Relaxed structures: Cmcm InPO4(010) on P-3m1 BaMg2P2(10-11)

2 cells of InPO4(010) on 2 of BaMg2P2(10-11), with [101] along [1-210]; the film is strained by +1.6% and +0.2% in the plane and −0.9% along its normal. The learned potential PET-MAD placed the film on the substrate, for up to three pairs of terminations. DFT then relaxed up to 6 Å on each side of the interface, with the rest of the substrate held and the rest of the film rigid, and the same atoms of each slab alone.

The interface (14 Ba, 20 In, 28 Mg, 80 O and 48 P atoms), relaxed in r2SCAN+rVV10:
190
Lattice="-8.7 0 0 -2.175 -8.4632 0 0 0 57.6" pbc="T T F"
Mg -6.524 -5.278 7.265
Mg -2.175 -5.278 7.265
P -8.698 -4.054 7.659
P -4.348 -4.054 7.659
Ba -6.522 -1.567 7.768
Ba -2.172 -1.567 7.768
P -6.525 -7.644 8.108
P -2.175 -7.644 8.108
Mg -8.699 -6.472 8.932
Mg -4.349 -6.472 8.932
Mg -8.7 -3.612 10.246
Mg -4.35 -3.612 10.246
P -6.526 -2.364 11
P -2.175 -2.364 11
Ba -6.525 -8.392 11.252
Ba -2.175 -8.392 11.252
P -8.701 -5.937 11.465
P -4.351 -5.937 11.465
Mg -6.525 -4.705 12.21
Mg -2.175 -4.705 12.21
Mg -6.525 -1.924 13.632
Mg -2.175 -1.924 13.632
P -8.7 -0.685 14.418
P -4.35 -0.685 14.418
Ba -8.7 -6.708 14.607
Ba -4.35 -6.708 14.607
P -6.525 -4.267 14.796
P -2.175 -4.267 14.796
Mg -8.7 -3.028 15.583
Mg -4.35 -3.028 15.583
Mg -8.7 -0.247 17.005
Mg -4.35 -0.247 17.005
P -8.7 -7.472 17.792
P -4.35 -7.472 17.792
Ba -6.525 -5.031 17.981
Ba -2.175 -5.031 17.981
P -8.7 -2.59 18.17
P -4.35 -2.59 18.17
Mg -6.525 -1.351 18.956
Mg -2.175 -1.351 18.956
Mg -8.7 -7.033 20.379
Mg -4.35 -7.033 20.379
P -6.525 -5.795 21.165
P -2.175 -5.795 21.165
Ba -8.7 -3.354 21.354
Ba -4.35 -3.354 21.354
P -6.525 -0.913 21.543
P -2.175 -0.913 21.543
Mg -6.525 -8.138 22.33
Mg -2.175 -8.138 22.33
Mg -6.525 -5.356 23.752
Mg -2.175 -5.356 23.752
P -8.69 -4.145 24.469
P -4.351 -4.18 24.626
Ba -6.529 -1.673 24.722
Ba -2.156 -1.714 24.79
P -6.533 -7.719 24.948
P -2.164 -7.716 24.975
Mg -4.349 -6.579 25.346
Mg -8.703 -6.462 25.769
Mg -8.675 -3.634 27.02
Mg -4.309 -3.508 27.261
P -2.074 -2.456 27.839
P -6.515 -2.277 27.751
Ba -6.511 -8.439 28.339
P -8.657 -5.984 28.281
Ba -2.215 -8.457 28.535
Mg -6.653 -4.442 29.077
Mg -1.895 -4.588 29.3
P -4.391 -5.618 29.569
O -3.329 -0.92 30.481
O -7.38 -3.627 30.682
O -9.756 -4.548 31.156
O -0.983 -0.005 31.191
P -2.447 -0.437 31.577
P -8.29 -4.314 31.658
O -7.571 -5.623 32.145
In -4.981 -5.531 32.085
O -5.424 -7.746 32.338
O -2.065 -1.535 32.617
O -6.064 -1.286 32.721
In -8.413 -1.152 32.651
In -7.595 -7.682 32.832
O -2.854 -5.627 32.833
In -2.248 -3.595 32.831
O -8.581 -3.31 32.818
O -4.458 -3.327 32.789
O -9.816 -7.557 32.854
P -1.986 -6.566 33.728
P -5.249 -2.301 33.674
O -5.468 -5.798 34.349
O -2.966 -7.405 34.515
O -9.731 -5.668 34.495
O -6.26 -3.057 34.503
O -4.289 -1.423 34.467
O -8.575 -1.433 34.666
O -7.476 -7.316 34.825
O -1.978 -3.072 34.807
P -6.338 -6.459 35.392
P -0.895 -2.228 35.453
O -5.518 -7.452 36.319
O -7.075 -5.407 36.313
O -8.781 -3.22 36.319
O -1.637 -1.176 36.313
In -3.307 -7.487 36.546
In -9.288 -5.374 36.547
In -6.57 -3.255 36.546
In -3.85 -1.142 36.547
O -9.795 -7.524 36.78
O -2.8 -5.335 36.774
O -4.357 -3.293 36.78
O -6.062 -1.104 36.774
P -3.578 -4.316 37.672
P -6.841 -0.084 37.672
O -7.989 -7.743 38.448
O -4.601 -5.126 38.445
O -2.552 -3.512 38.448
O -7.864 -0.894 38.445
O -3.638 -7.743 38.582
O -8.95 -5.125 38.583
O -6.9 -3.511 38.582
O -3.513 -0.893 38.583
P -7.927 -4.315 39.357
P -2.49 -0.084 39.357
O -5.444 -7.523 40.249
O -8.706 -3.292 40.249
O -7.149 -5.336 40.255
O -1.712 -1.104 40.255
In -7.657 -7.49 40.483
In -4.938 -5.371 40.482
In -2.219 -3.258 40.483
In -8.201 -1.139 40.482
O -9.869 -7.451 40.709
O -2.726 -5.409 40.716
O -4.431 -3.22 40.709
O -5.988 -1.177 40.716
P -1.947 -6.432 41.607
P -5.209 -2.2 41.607
O -2.97 -7.242 42.381
O -9.62 -5.628 42.383
O -6.233 -3.01 42.381
O -4.183 -1.396 42.383
O -7.319 -7.241 42.519
O -5.269 -5.627 42.518
O -1.881 -3.009 42.519
O -8.531 -1.396 42.518
P -6.296 -6.431 43.293
P -0.859 -2.2 43.293
O -5.518 -7.452 44.19
O -7.075 -5.407 44.184
O -8.781 -3.22 44.19
O -1.637 -1.176 44.184
In -3.307 -7.487 44.417
In -9.288 -5.374 44.419
In -6.57 -3.255 44.417
In -3.85 -1.142 44.419
O -2.8 -5.335 44.645
O -6.062 -1.104 44.645
O -9.795 -7.524 44.651
O -4.357 -3.293 44.651
P -3.607 -4.337 45.535
P -6.869 -0.106 45.535
O -4.679 -5.189 46.198
O -7.942 -0.958 46.198
O -8.028 -7.84 46.395
O -2.591 -3.608 46.395
O -3.786 -7.722 46.466
O -8.984 -5.167 46.505
O -7.049 -3.491 46.466
O -3.546 -0.935 46.505
P -8.024 -4.292 47.29
P -2.586 -0.06 47.29
O -10.295 -7.566 48.174
O -5.59 -7.523 48.206
In -4.999 -5.425 48.233
O -7.179 -5.292 48.191
O -8.853 -3.291 48.206
O -4.858 -3.334 48.174
In -8.261 -1.194 48.233
O -1.741 -1.061 48.191
In -8.067 -7.309 48.42
In -2.629 -3.077 48.42
O -2.886 -5.341 48.874
O -6.149 -1.11 48.874
P -2.041 -6.631 49.431
P -5.303 -2.399 49.431
O -9.32 -6.156 49.852
O -3.883 -1.924 49.852
O -2.933 -7.407 50.304
O -6.195 -3.175 50.304

The strained slab of Cmcm InPO4(010) alone (20 In, 80 O and 20 P atoms), relaxed in r2SCAN+rVV10:
120
Lattice="-8.7 0 0 -2.175 -8.4632 0 0 0 33.6" pbc="T T F"
O -8.867 -5.007 6.926
O -3.43 -0.775 6.927
O -3.25 -8.207 7.625
O -6.512 -3.975 7.625
P -7.959 -4.443 7.933
P -2.522 -0.212 7.934
O -5.488 -7.419 8.649
O -8.751 -3.187 8.648
In -5.33 -5.189 8.96
In -8.592 -0.958 8.96
O -7.579 -5.525 9.069
O -2.793 -5.434 9.149
O -2.142 -1.293 9.07
O -6.056 -1.202 9.149
In -7.631 -7.625 9.179
In -2.194 -3.394 9.179
O -9.837 -7.456 9.255
O -4.399 -3.225 9.255
P -1.992 -6.421 10.093
P -5.254 -2.189 10.092
O -2.992 -7.25 10.884
O -9.739 -5.576 10.919
O -6.254 -3.019 10.884
O -4.302 -1.345 10.919
O -5.321 -5.674 10.977
O -8.583 -1.443 10.977
O -7.398 -7.255 11.195
O -1.96 -3.024 11.195
P -6.316 -6.418 11.845
P -0.878 -2.186 11.845
O -5.5 -7.408 12.731
O -7.057 -5.363 12.725
O -8.762 -3.176 12.731
O -1.619 -1.132 12.725
In -3.289 -7.443 12.958
In -9.27 -5.33 12.96
In -6.551 -3.211 12.958
In -3.832 -1.098 12.96
O -9.777 -7.48 13.192
O -2.782 -5.291 13.186
O -4.339 -3.249 13.192
O -6.044 -1.06 13.186
P -3.56 -4.272 14.084
P -6.822 -0.04 14.084
O -7.971 -7.699 14.86
O -4.583 -5.082 14.857
O -2.534 -3.468 14.86
O -7.846 -0.85 14.857
O -3.62 -7.699 14.994
O -8.932 -5.081 14.995
O -6.882 -3.467 14.994
O -3.494 -0.85 14.995
P -7.909 -4.271 15.769
P -2.472 -0.04 15.769
O -5.426 -7.479 16.661
O -7.131 -5.292 16.666
O -8.688 -3.248 16.661
O -1.694 -1.06 16.666
In -7.638 -7.446 16.895
In -4.92 -5.327 16.893
In -2.201 -3.214 16.895
In -8.183 -1.095 16.893
O -9.851 -7.407 17.121
O -2.708 -5.365 17.128
O -4.413 -3.176 17.121
O -5.97 -1.133 17.128
P -1.929 -6.388 18.019
P -5.191 -2.156 18.019
O -2.952 -7.198 18.793
O -9.602 -5.583 18.795
O -6.215 -2.966 18.793
O -4.165 -1.352 18.795
O -7.301 -7.197 18.93
O -5.251 -5.583 18.93
O -1.863 -2.965 18.93
O -8.513 -1.352 18.93
P -6.278 -6.387 19.705
P -0.841 -2.156 19.705
O -5.5 -7.408 20.602
O -7.057 -5.363 20.596
O -8.762 -3.176 20.602
O -1.619 -1.132 20.596
In -3.289 -7.443 20.829
In -9.27 -5.33 20.831
In -6.551 -3.211 20.829
In -3.832 -1.098 20.831
O -9.777 -7.48 21.063
O -2.782 -5.291 21.057
O -4.339 -3.249 21.063
O -6.044 -1.06 21.057
P -3.589 -4.293 21.947
P -6.851 -0.062 21.947
O -4.661 -5.145 22.61
O -7.924 -0.914 22.61
O -8.01 -7.796 22.807
O -2.572 -3.564 22.807
O -3.768 -7.678 22.877
O -8.966 -5.123 22.917
O -7.031 -3.446 22.877
O -3.528 -0.891 22.917
P -8.006 -4.247 23.702
P -2.568 -0.016 23.702
O -10.277 -7.522 24.585
O -5.572 -7.479 24.617
In -4.981 -5.381 24.645
O -7.161 -5.248 24.603
O -4.84 -3.29 24.585
O -8.835 -3.247 24.617
In -8.243 -1.15 24.645
O -1.723 -1.017 24.603
In -8.049 -7.265 24.831
In -2.611 -3.033 24.831
O -2.868 -5.298 25.286
O -6.131 -1.066 25.286
P -2.022 -6.587 25.843
P -5.285 -2.355 25.843
O -9.302 -6.112 26.264
O -3.865 -1.88 26.264
O -2.915 -7.362 26.716
O -6.177 -3.131 26.716
